Relaxed point defects in LaB6 (Pm-3m)

Each is one defect in a periodic cell, named by the atoms that it adds and removes. Nearby atoms may have rearranged, and its site needn't be the most stable one. Unless it was free, the lattice is the bulk crystal's, which may come from another functional.

One interstitial H atom (B12HLa2), relaxed in r2SCAN with the lattice free:
15
Lattice="-4.2017 0 -4.1515 0 4.2016 -4.1515 0 -4.2017 -4.1515" pbc="T T T"
H -4.12 0.081 -10.391
La -4.12 0.081 -8.356
La -4.12 -4.12 -8.274
B -2.019 -2.02 -7.477
B -2.019 2.182 -7.477
B -2.006 -3.274 -6.239
B -3.274 -2.007 -6.239
B -0.764 -2.032 -6.239
B -2.032 -0.765 -6.239
B -2.032 0.927 -6.239
B -3.274 2.169 -6.239
B -0.764 2.195 -6.239
B -2.006 3.437 -6.239
B -2.019 -2.02 -5.002
B -2.019 2.182 -5.002
